Relaxed surfaces of BiLa2SeNaS (P-3m1)

Miller indices refer to the conventional cell with roughly a = 4.4 Å, c = 20.9 Å. A slab's termination, or an adsorbate's site, needn't be the most stable one. Unless it was free, the lattice is the bulk crystal's, which may come from another functional.

A (0001) slab (4 Bi, 8 La, 4 Na, 4 S and 4 Se atoms), relaxed in r2SCAN+rVV10 with the first 14 atoms held:
24
Lattice="4.4374 0 0 0 7.6858 0 0 0 36.5697" pbc="T T F"
Bi 0 0 13.169
Bi 2.219 3.843 13.169
La 0 2.562 15.21
La 2.219 6.405 15.21
Se 2.219 1.281 16.793
Se 0 5.124 16.793
Na 0 0 18.517
Na 2.219 3.843 18.517
S 0 2.562 20.179
S 2.219 6.405 20.179
La 2.219 1.281 21.588
La 0 5.124 21.588
Bi 0 0 23.633
Bi 2.219 3.843 23.633
Na 0 0.04 8.248
Se 2.219 6.438 9.493
Se 0 2.532 9.575
La 0 5.087 11.095
La 2.219 1.307 11.154
La 0 2.532 25.628
La 2.219 6.457 25.735
S 2.219 1.351 27.039
S 0 5.042 27.163
Na 2.219 3.789 28.325

A (01-14) slab (8 Bi, 16 La, 8 Na, 8 S and 8 Se atoms), relaxed in r2SCAN+rVV10:
48
Lattice="4.4374 0 0 0 25.968 0 0 0 25.288" pbc="T T F"
Bi 0 21.406 7.742
Bi 0 8.469 7.82
La 2.219 23.788 7.889
La 2.219 10.849 7.951
Se 0 25.847 7.962
S 0 12.759 8.096
Se 0 17.054 8.066
La 2.219 18.982 8.134
Na 2.219 2.254 8.16
S 0 4.278 8.217
Na 2.219 15.001 8.198
La 2.219 6.059 8.282
La 0 0.167 10.941
La 0 13.166 10.93
Na 0 4.332 11.1
S 2.219 6.453 11.099
Bi 2.219 10.748 11.1
Na 0 17.122 11.103
Se 2.219 19.272 11.074
La 0 21.304 11.112
Bi 2.219 23.717 11.063
Se 2.219 2.173 11.181
La 0 8.337 11.204
S 2.219 15.031 11.195
S 0 8.662 14.093
La 2.219 15.357 14.084
Se 0 21.521 14.107
La 2.219 2.389 14.176
Se 0 4.421 14.214
Na 2.219 6.571 14.185
Bi 0 12.945 14.188
S 0 17.24 14.189
Na 2.219 19.361 14.188
Bi 0 25.944 14.225
La 2.219 23.526 14.347
La 2.219 10.527 14.358
La 0 17.634 17.006
Na 0 8.692 17.09
S 2.219 19.415 17.071
Na 0 21.439 17.128
La 0 4.711 17.154
Se 2.219 6.639 17.222
S 2.219 10.934 17.192
La 0 12.845 17.337
Se 2.219 23.815 17.326
La 0 25.874 17.399
Bi 2.219 2.287 17.546
Bi 2.219 15.225 17.468

A (0001) slab (2 Bi, 4 La, 2 Na, 2 S and 2 Se atoms), relaxed in r2SCAN+rVV10 with the first 6 atoms held:
12
Lattice="4.4374 0 0 -2.2187 3.8429 0 0 0 34.9075" pbc="T T F"
Bi 0 0 13.169
La 0 2.562 15.21
Se 2.219 1.281 16.793
Na 0 0 18.517
S 0 2.562 20.179
La 2.219 1.281 21.588
Na 0 0 8.221
Se 0 2.562 9.402
La 2.219 1.281 11.221
Bi 0 0 23.702
La 0 2.562 26.002
S 2.219 1.281 27.071

A (0001) slab (2 Bi, 4 La, 2 Na, 2 S and 2 Se atoms), relaxed in r2SCAN+rVV10 with the first 6 atoms held:
12
Lattice="4.4374 0 0 -2.2187 3.8429 0 0 0 34.9075" pbc="T T F"
Bi 0 0 13.169
La 0 2.562 15.21
Se 2.219 1.281 16.793
Na 0 0 18.517
S 0 2.562 20.179
La 2.219 1.281 21.588
Na 0 0 8.114
Se 0 2.562 9.429
La 2.219 1.281 11.201
Bi 0 0 23.691
La 0 2.562 25.987
S 2.219 1.281 27.058

A (01-13) slab (16 Bi, 32 La, 16 Na, 16 S and 16 Se atoms), relaxed in r2SCAN+rVV10 with the first 36 atoms held:
96
Lattice="8.8748 0 0 -2.2187 23.8949 0 0 0 29.1041" pbc="T T F"
La 0 0.552 12.109
La 4.437 0.552 12.109
Se 2.219 2.556 12.467
Se 6.656 2.556 12.467
Na 0 4.685 12.757
Na 4.437 4.685 12.757
S 2.219 6.759 13.077
S 6.656 6.759 13.077
La 0 8.611 13.519
La 4.437 8.611 13.519
Bi 2.219 11.02 13.655
Bi 6.656 11.02 13.655
La 0 13.43 13.79
La 4.437 13.43 13.79
S 2.219 15.282 14.232
S 6.656 15.282 14.232
Na 0 17.356 14.552
Na 4.437 17.356 14.552
Se 2.219 19.484 14.842
Se 6.656 19.484 14.842
La 0 21.489 15.2
La 4.437 21.489 15.2
Bi 0 0 15.338
Bi 4.437 0 15.338
La 2.219 2.406 15.475
La 6.656 2.406 15.475
Se 0 4.41 15.833
Se 4.437 4.41 15.833
Na 2.219 6.539 16.123
Na 6.656 6.539 16.123
S 0 8.613 16.443
S 4.437 8.613 16.443
La 2.219 10.465 16.885
La 6.656 10.465 16.885
Bi 0 12.874 17.021
Bi 4.437 12.874 17.021
Na 0 14.154 8.22
Se 2.177 15.887 8.167
Se 6.698 15.887 8.167
La 4.437 17.667 8.486
La 0 17.804 8.5
Bi 2.246 20.189 8.45
Bi 6.629 20.189 8.45
La 0 22.498 8.823
La 4.437 22.524 8.829
Se 0.007 0.653 9.123
Se 4.43 0.653 9.123
Na 2.221 2.971 9.533
Na 6.653 2.977 9.535
S 0 4.986 9.892
S 4.438 4.989 9.891
Bi 4.437 9.144 10.137
Bi 0 9.176 10.122
La 2.216 6.725 10.237
La 6.659 6.726 10.237
La 2.254 11.474 10.548
La 6.621 11.473 10.548
S 0 13.335 10.888
S 4.437 13.336 10.963
Na 2.257 15.48 11.121
Na 6.618 15.48 11.121
Se 0 17.634 11.474
Se 4.437 17.625 11.461
La 2.22 19.622 11.777
La 6.654 19.622 11.777
Bi 0 22.036 11.974
Bi 4.437 22.037 11.986
La 2.212 15.274 17.187
La 6.663 15.274 17.187
S 4.437 17.088 17.534
S 0 17.123 17.574
Na 2.194 19.256 17.933
Na 6.681 19.256 17.934
Se 0 21.504 18.168
Se 4.438 21.514 18.214
La 2.19 23.528 18.478
La 6.685 23.528 18.478
La -0.003 4.368 18.787
La 4.441 4.369 18.788
Bi 6.656 1.93 18.863
Bi 2.219 1.955 18.86
Se 2.219 6.242 19.156
Se 6.656 6.246 19.157
Na 0.002 8.273 19.354
Na 4.435 8.289 19.361
S 2.232 10.445 19.736
S 6.644 10.445 19.736
La 0 12.294 20.135
La 4.438 12.343 20.133
La 4.438 16.966 20.397
La 0.001 17.189 20.436
Bi 2.171 14.629 20.529
Bi 6.705 14.629 20.529
S 2.308 18.757 20.7
S 6.567 18.757 20.701
Na 4.438 20.437 20.877

A (01-12) slab (12 Bi, 24 La, 12 Na, 12 S and 12 Se atoms), relaxed in r2SCAN+rVV10:
72
Lattice="8.8748 0 0 0 22.2963 0 0 0 26.5421" pbc="T T F"
Na 0.003 5.598 8.314
Na 2.209 16.259 8.434
S 2.131 7.267 8.639
S 6.75 7.266 8.656
Se 0.035 17.968 8.684
Se 4.395 17.958 8.699
La 4.438 8.786 9.108
La 0.007 9.006 9.181
La 6.655 19.685 9.244
La 2.213 19.82 9.273
Bi 6.605 11.342 9.398
Bi 2.27 11.374 9.437
Bi 4.463 22.184 9.523
Bi 8.848 22.217 9.485
La 2.244 2.123 10.221
La 6.631 2.15 10.225
La 8.83 13.502 10.321
La 4.483 13.565 10.329
Se 0.008 4.103 10.778
Se 4.429 4.088 10.843
S 2.198 15.247 11.06
S 6.678 15.242 11.16
Na 2.258 6.314 11.299
Na 6.616 6.315 11.304
Na 4.454 17.243 11.622
Na 8.855 17.236 11.602
S 4.429 8.371 11.928
S 0.012 8.413 11.978
Se 2.221 19.32 12.203
Se 6.653 19.31 12.193
La 2.233 10.142 12.608
La 6.644 10.14 12.586
La 8.872 21.25 12.745
La 4.439 21.24 12.757
Bi 2.219 1.325 13.271
Bi 6.656 1.325 13.271
Bi 0.004 12.461 13.272
Bi 4.433 12.484 13.271
La 4.44 3.696 13.797
La 8.873 3.706 13.785
La 2.204 14.804 13.934
La 6.669 14.805 13.957
Se 2.217 5.626 14.339
Se 6.66 5.636 14.349
S 4.425 16.533 14.565
S 0.009 16.575 14.614
Na 4.457 7.709 14.94
Na 8.858 7.702 14.92
Na 2.179 18.632 15.243
Na 6.697 18.63 15.238
S 6.634 9.703 15.382
S 2.24 9.699 15.483
Se 0.008 20.858 15.699
Se 4.429 20.842 15.765
La 4.482 11.443 16.222
La 8.829 11.381 16.213
La 2.194 0.526 16.321
La 6.681 0.5 16.317
Bi 8.849 2.762 17.019
Bi 4.464 2.729 17.057
Bi 2.168 13.571 17.105
Bi 6.707 13.603 17.144
La 2.225 5.126 17.269
La 6.658 5.26 17.298
La 4.43 15.94 17.361
La 0 16.159 17.434
Se 0.042 6.988 17.843
Se 4.403 6.978 17.858
S 2.307 17.679 17.903
S 6.562 17.68 17.886
Na 2.228 8.687 18.108
Na 4.435 19.348 18.228
